Relaxed surfaces of ScVO3 (Pnma)

Miller indices refer to the conventional cell with roughly a = 5.4 Å, b = 7.8 Å, c = 5.1 Å. A slab's termination, or an adsorbate's site, needn't be the most stable one. Unless it was free, the lattice is the bulk crystal's, which may come from another functional.

A (121) slab with O added as an adsorbate (37 O, 12 Sc and 12 V atoms, net moment 22 μB), relaxed in r2SCAN with the first 35 atoms held:
61
Lattice="7.3339 0 0 -0.4325 10.5788 0 0 0 22.4287" pbc="T T F"
O 6.303 9.279 6.31
O 3.475 2.051 6.417
O 3.722 7.314 6.523
O 7.042 3.627 6.616
O 1.854 5.152 6.639
Sc 1.84 3.064 7.143
V 0.143 0.004 7.23
O 1.626 10.121 7.171
V 3.775 0.405 7.339
Sc 5.3 2.94 7.293
V 0.083 5.407 7.297
V 3.528 5.649 7.374
O 5.717 0.957 7.492
Sc 5.476 7.945 7.505
Sc 2.149 8.158 7.573
O 5.488 5.624 7.834
O 0.243 7.36 7.955
O 3.417 3.856 8.283
O 3.979 9.241 8.268
O 0.971 1.769 8.427
O 2.849 6.696 8.917
O 0.494 4.712 9.07
O 6.837 9.915 9.051
O 3.613 1.074 9.208
O 5.72 2.879 9.31
Sc 5.666 0.573 9.633
Sc 1.757 0.463 9.902
O 5.492 7.545 9.863
V 0.216 2.979 9.964
V 3.883 2.979 9.964
Sc 6.009 5.495 10.027
V 0 8.268 9.964
V 3.667 8.268 9.964
O 1.841 8.992 10.066
Sc 2.1 5.385 10.296
O 2.056 3.082 10.651
O 4.149 4.913 10.718
O 7.27 1.254 10.839
O 0.506 6.622 10.855
O 4.442 9.833 10.964
O 6.781 4.195 11.485
O 4.406 2.101 11.639
O 3.359 7.344 11.653
O -0.223 9.194 11.908
O 2.24 0.324 12.014
Sc 5.181 8.59 12.373
Sc 1.864 8.671 12.376
O 2.066 5.047 12.451
V 4.038 5.642 12.53
V 0.335 0.574 12.582
V 0.299 6.027 12.69
O 5.715 6.533 12.671
Sc 5.95 2.913 12.778
Sc 2.479 3.026 12.752
V 4.049 0.547 12.869
O 5.938 0.603 13.199
O 0.631 2.36 13.249
O 4.397 4.115 13.428
O 3.544 9.33 13.398
O 1.025 7.326 13.588
O 3.434 1.564 14.025

A (121) slab with OH added as an adsorbate (1 H, 37 O, 12 Sc and 12 V atoms, net moment 21 μB), relaxed in r2SCAN with the first 35 atoms held:
62
Lattice="7.3339 0 0 -0.4325 10.5788 0 0 0 22.4287" pbc="T T F"
O 6.303 9.279 6.31
O 3.475 2.051 6.417
O 3.722 7.314 6.523
O 7.042 3.627 6.616
O 1.854 5.152 6.639
Sc 1.84 3.064 7.143
V 0.143 0.004 7.23
O 1.626 10.121 7.171
V 3.775 0.405 7.339
Sc 5.3 2.94 7.293
V 0.083 5.407 7.297
V 3.528 5.649 7.374
O 5.717 0.957 7.492
Sc 5.476 7.945 7.505
Sc 2.149 8.158 7.573
O 5.488 5.624 7.834
O 0.243 7.36 7.955
O 3.417 3.856 8.283
O 3.979 9.241 8.268
O 0.971 1.769 8.427
O 2.849 6.696 8.917
O 0.494 4.712 9.07
O 6.837 9.915 9.051
O 3.613 1.074 9.208
O 5.72 2.879 9.31
Sc 5.666 0.573 9.633
Sc 1.757 0.463 9.902
O 5.492 7.545 9.863
V 0.216 2.979 9.964
V 3.883 2.979 9.964
Sc 6.009 5.495 10.027
V 0 8.268 9.964
V 3.667 8.268 9.964
O 1.841 8.992 10.066
Sc 2.1 5.385 10.296
O 2.054 3.069 10.608
O 4.147 4.895 10.71
O -0.049 1.227 10.843
O 0.484 6.609 10.912
O 4.455 9.857 11.007
O 6.814 4.17 11.461
O 4.363 2.134 11.662
O 3.329 7.315 11.659
O -0.242 9.164 11.967
O 2.315 0.281 12.078
Sc 5.174 8.376 12.323
O 2.036 5.004 12.414
Sc 1.879 8.672 12.356
V 4.356 0.356 12.557
V 0.348 0.543 12.623
Sc 2.52 3.01 12.634
V 3.973 5.549 12.576
O 5.695 6.431 12.659
V 0.27 5.903 12.772
Sc 6.091 3.046 12.968
O 0.813 2.263 13.295
O 5.896 0.926 13.363
O 3.636 9.257 13.383
O 4.244 3.978 13.533
O 0.99 7.206 13.55
O 6.982 4.626 14.126
H 6.288 5.055 14.641

A (121) slab (36 O, 12 Sc and 12 V atoms, net moment 24 μB), relaxed in r2SCAN with the first 35 atoms held:
60
Lattice="7.3339 0 0 -0.4325 10.5788 0 0 0 22.4287" pbc="T T F"
O 6.303 9.279 6.31
O 3.475 2.051 6.417
O 3.722 7.314 6.523
O 7.042 3.627 6.616
O 1.854 5.152 6.639
Sc 1.84 3.064 7.143
V 0.143 0.004 7.23
O 1.626 10.121 7.171
V 3.775 0.405 7.339
Sc 5.3 2.94 7.293
V 0.083 5.407 7.297
V 3.528 5.649 7.374
O 5.717 0.957 7.492
Sc 5.476 7.945 7.505
Sc 2.149 8.158 7.573
O 5.488 5.624 7.834
O 0.243 7.36 7.955
O 3.417 3.856 8.283
O 3.979 9.241 8.268
O 0.971 1.769 8.427
O 2.849 6.696 8.917
O 0.494 4.712 9.07
O 6.837 9.915 9.051
O 3.613 1.074 9.208
O 5.72 2.879 9.31
Sc 5.666 0.573 9.633
Sc 1.757 0.463 9.902
O 5.492 7.545 9.863
V 0.216 2.979 9.964
V 3.883 2.979 9.964
Sc 6.009 5.495 10.027
V 0 8.268 9.964
V 3.667 8.268 9.964
O 1.841 8.992 10.066
Sc 2.1 5.385 10.296
O 2.046 3.076 10.618
O 4.154 4.884 10.719
O 7.271 1.244 10.859
O 0.498 6.622 10.877
O 4.484 9.841 11.012
O 6.797 4.187 11.5
O 4.351 2.102 11.645
O 3.354 7.295 11.661
O -0.243 9.176 11.973
O 2.28 0.334 12.094
O 2.05 4.998 12.435
Sc 5.186 8.375 12.353
Sc 1.856 8.59 12.423
V 4.24 0.307 12.557
V 0.348 0.55 12.633
Sc 2.468 3.013 12.636
V 3.992 5.551 12.589
V 0.292 5.951 12.698
Sc 5.927 2.894 12.785
O 5.709 6.413 12.752
O 5.911 0.81 13.295
O 0.725 2.33 13.312
O 3.615 9.223 13.404
O 4.292 3.907 13.511
O 1.032 7.256 13.618

A (121) slab (36 O, 12 Sc and 12 V atoms, net moment 24 μB), relaxed in HSE06+D4 with the first 35 atoms held:
60
Lattice="7.3339 0 0 -0.4325 10.5788 0 0 0 22.4287" pbc="T T F"
O 6.303 9.279 6.31
O 3.475 2.051 6.417
O 3.722 7.314 6.523
O 7.042 3.627 6.616
O 1.854 5.152 6.639
Sc 1.84 3.064 7.143
V 0.143 0.004 7.23
O 1.626 10.121 7.171
V 3.775 0.405 7.339
Sc 5.3 2.94 7.293
V 0.083 5.407 7.297
V 3.528 5.649 7.374
O 5.717 0.957 7.492
Sc 5.476 7.945 7.505
Sc 2.149 8.158 7.573
O 5.488 5.624 7.834
O 0.243 7.36 7.955
O 3.417 3.856 8.283
O 3.979 9.241 8.268
O 0.971 1.769 8.427
O 2.849 6.696 8.917
O 0.494 4.712 9.07
O 6.837 9.915 9.051
O 3.613 1.074 9.208
O 5.72 2.879 9.31
Sc 5.666 0.573 9.633
Sc 1.757 0.463 9.902
O 5.492 7.545 9.863
V 0.216 2.979 9.964
V 3.883 2.979 9.964
Sc 6.009 5.495 10.027
V 0 8.268 9.964
V 3.667 8.268 9.964
O 1.841 8.992 10.066
Sc 2.1 5.385 10.296
O 2.047 3.097 10.613
O 4.155 4.885 10.71
O 7.27 1.26 10.836
O 0.492 6.623 10.854
O 4.481 9.837 10.989
O 6.787 4.191 11.494
O 4.315 2.115 11.65
O 3.351 7.302 11.641
O -0.247 9.188 11.955
O 2.267 0.326 12.056
Sc 5.192 8.384 12.326
O 2.056 5.013 12.411
Sc 1.852 8.582 12.409
V 4.22 0.303 12.524
V 0.346 0.563 12.612
Sc 2.453 3.042 12.611
V 3.996 5.561 12.571
V 0.288 5.956 12.689
O 5.692 6.449 12.719
Sc 5.904 2.888 12.754
O 5.9 0.833 13.246
O 0.724 2.337 13.275
O 3.618 9.224 13.363
O 4.289 3.924 13.48
O 1.027 7.276 13.596

A (121) slab with O added as an adsorbate (37 O, 12 Sc and 12 V atoms, net moment 22 μB), relaxed in HSE06+D4 with the first 35 atoms held:
61
Lattice="7.3339 0 0 -0.4325 10.5788 0 0 0 22.4287" pbc="T T F"
O 6.303 9.279 6.31
O 3.475 2.051 6.417
O 3.722 7.314 6.523
O 7.042 3.627 6.616
O 1.854 5.152 6.639
Sc 1.84 3.064 7.143
V 0.143 0.004 7.23
O 1.626 10.121 7.171
V 3.775 0.405 7.339
Sc 5.3 2.94 7.293
V 0.083 5.407 7.297
V 3.528 5.649 7.374
O 5.717 0.957 7.492
Sc 5.476 7.945 7.505
Sc 2.149 8.158 7.573
O 5.488 5.624 7.834
O 0.243 7.36 7.955
O 3.417 3.856 8.283
O 3.979 9.241 8.268
O 0.971 1.769 8.427
O 2.849 6.696 8.917
O 0.494 4.712 9.07
O 6.837 9.915 9.051
O 3.613 1.074 9.208
O 5.72 2.879 9.31
Sc 5.666 0.573 9.633
Sc 1.757 0.463 9.902
O 5.492 7.545 9.863
V 0.216 2.979 9.964
V 3.883 2.979 9.964
Sc 6.009 5.495 10.027
V 0 8.268 9.964
V 3.667 8.268 9.964
O 1.841 8.992 10.066
Sc 2.1 5.385 10.296
O 2.055 3.113 10.649
O 4.156 4.924 10.745
O 7.258 1.273 10.828
O 0.501 6.609 10.835
O 4.435 9.804 10.93
O 6.768 4.202 11.49
O 4.383 2.133 11.64
O 3.351 7.315 11.718
O -0.241 9.196 11.919
O 2.229 0.336 11.981
O 2.092 5.048 12.435
Sc 5.15 8.614 12.366
Sc 1.869 8.663 12.37
V 4.079 5.618 12.478
V 0.325 0.526 12.576
O 5.665 6.553 12.633
Sc 5.978 2.858 12.735
Sc 2.392 3.021 12.712
V 0.313 6.018 12.687
V 4.004 0.596 12.864
O 5.897 0.645 13.186
O 0.595 2.364 13.228
O 4.41 4.211 13.387
O 3.523 9.369 13.367
O 1.008 7.34 13.574
O 3.392 1.628 13.994

A (121) slab with OH added as an adsorbate (1 H, 37 O, 12 Sc and 12 V atoms, net moment 23 μB), relaxed in HSE06+D4 with the first 35 atoms held:
62
Lattice="7.3339 0 0 -0.4325 10.5788 0 0 0 22.4287" pbc="T T F"
O 6.303 9.279 6.31
O 3.475 2.051 6.417
O 3.722 7.314 6.523
O 7.042 3.627 6.616
O 1.854 5.152 6.639
Sc 1.84 3.064 7.143
V 0.143 0.004 7.23
O 1.626 10.121 7.171
V 3.775 0.405 7.339
Sc 5.3 2.94 7.293
V 0.083 5.407 7.297
V 3.528 5.649 7.374
O 5.717 0.957 7.492
Sc 5.476 7.945 7.505
Sc 2.149 8.158 7.573
O 5.488 5.624 7.834
O 0.243 7.36 7.955
O 3.417 3.856 8.283
O 3.979 9.241 8.268
O 0.971 1.769 8.427
O 2.849 6.696 8.917
O 0.494 4.712 9.07
O 6.837 9.915 9.051
O 3.613 1.074 9.208
O 5.72 2.879 9.31
Sc 5.666 0.573 9.633
Sc 1.757 0.463 9.902
O 5.492 7.545 9.863
V 0.216 2.979 9.964
V 3.883 2.979 9.964
Sc 6.009 5.495 10.027
V 0 8.268 9.964
V 3.667 8.268 9.964
O 1.841 8.992 10.066
Sc 2.1 5.385 10.296
O 2.05 3.131 10.612
O 4.144 4.91 10.707
O -0.036 1.245 10.815
O 0.474 6.617 10.905
O 4.478 9.854 10.99
O 6.787 4.173 11.454
O 4.281 2.187 11.71
O 3.334 7.351 11.652
O 2.291 0.257 12.014
O -0.236 9.183 11.968
Sc 5.18 8.432 12.327
Sc 1.879 8.691 12.335
O 2.026 5.065 12.397
V 4.257 0.392 12.514
V 0.353 0.589 12.605
Sc 2.495 3.11 12.62
V 3.987 5.596 12.555
O 5.696 6.493 12.645
V 0.26 5.944 12.758
Sc 6.046 3.057 12.94
O 5.93 0.909 13.251
O 0.83 2.275 13.259
O 3.61 9.273 13.359
O 4.228 4.028 13.522
O 0.961 7.221 13.535
O 6.969 4.642 14.08
H 6.279 5.055 14.607
